Relaxed crystal structures

Li2FeF4 (Pbam), relaxed in r2SCAN+U:
{"group": "Pbam", "cell": {"a": 4.986, "b": 9.5, "c": 3.163}, "sites": [["Li", "4g", 0.0182, 0.3177, 0], ["Fe", "2b", 0, 0, 0.5], ["F", "4g", 0.1563, 0.128, 0], ["F", "4h", 0.1816, 0.3758, 0.5]]}

Li2FeF4 (I41/amd), relaxed in r2SCAN+U:
{"group": "I4_1/amd", "origin": 2, "cell": {"a": 5.705, "c": 8.903}, "sites": [["Li", "8c", 0, 0, 0], ["Fe", "4b", 0, 0.25, 0.375], ["F", "16h", 0, 0.0057, 0.7717]]}

Li2FeF4 (I4/m), relaxed in r2SCAN+U:
{"group": "I4/m", "cell": {"a": 6.194, "c": 5.149}, "sites": [["Li", "4d", 0, 0.5, 0.25], ["Fe", "2a", 0, 0, 0], ["F", "8h", 0.3023, 0.0875, 0]]}

Li2FeF4 (P42/mnm), relaxed in r2SCAN+U:
{"group": "P4_2/mnm", "cell": {"a": 4.256, "c": 9.954}, "sites": [["Li", "4d", 0, 0.5, 0.25], ["Fe", "2a", 0, 0, 0], ["F", "8j", 0.2236, 0.2236, 0.1421]]}

Li2FeF4 (P4/mmm), relaxed in r2SCAN+U:
{"group": "P4/mmm", "cell": {"a": 6.428, "c": 2.854}, "sites": [["Li", "2e", 0, 0.5, 0.5], ["Fe", "1a", 0, 0, 0], ["F", "4l", 0.3025, 0, 0]]}

Li2FeF4 (P4/mmm), relaxed in r2SCANh:
{"group": "P4/mmm", "cell": {"a": 6.395, "c": 2.851}, "sites": [["Li", "2e", 0, 0.5, 0.5], ["Fe", "1a", 0, 0, 0], ["F", "4l", 0.3019, 0, 0]]}

Li2FeF4 (Pbam), relaxed in r2SCANh:
{"group": "Pbam", "cell": {"a": 4.963, "b": 9.457, "c": 3.157}, "sites": [["Li", "4g", 0.0186, 0.3178, 0], ["Fe", "2b", 0, 0, 0.5], ["F", "4g", 0.1561, 0.1277, 0], ["F", "4h", 0.1825, 0.3763, 0.5]]}

Li2FeF4 (Pmmm), relaxed in r2SCAN+U:
{"group": "Pmmm", "cell": {"a": 6.427, "b": 2.826, "c": 5.903}, "sites": [["Fe", "1a", 0, 0, 0], ["Li", "1f", 0.5, 0.5, 0], ["Li", "1c", 0, 0, 0.5], ["F", "2i", 0.3025, 0, 0], ["F", "2r", 0, 0.5, 0.2785]]}

Li2FeF4 (Cmmm), relaxed in r2SCAN+U:
{"group": "Cmmm", "cell": {"a": 3.761, "b": 9.996, "c": 3.587}, "sites": [["Fe", "2a", 0, 0, 0], ["Li", "4j", 0, 0.329, 0.5], ["F", "4i", 0, 0.3784, 0], ["F", "4j", 0, 0.1319, 0.5]]}

Li2FeF4 (Cmmm), relaxed in r2SCAN+U:
{"group": "Cmmm", "cell": {"a": 8.618, "b": 8.852, "c": 2.663}, "sites": [["Li", "4e", 0.25, 0.25, 0], ["Fe", "2a", 0, 0, 0], ["F", "8q", 0.146, 0.1406, 0.5]]}

Li2FeF4 (I4/mmm), relaxed in r2SCAN+U:
{"group": "I4/mmm", "cell": {"a": 4.113, "c": 10.26}, "sites": [["Fe", "2a", 0, 0, 0], ["Li", "4e", 0, 0, 0.3603], ["F", "4c", 0, 0.5, 0], ["F", "4e", 0, 0, 0.1916]]}
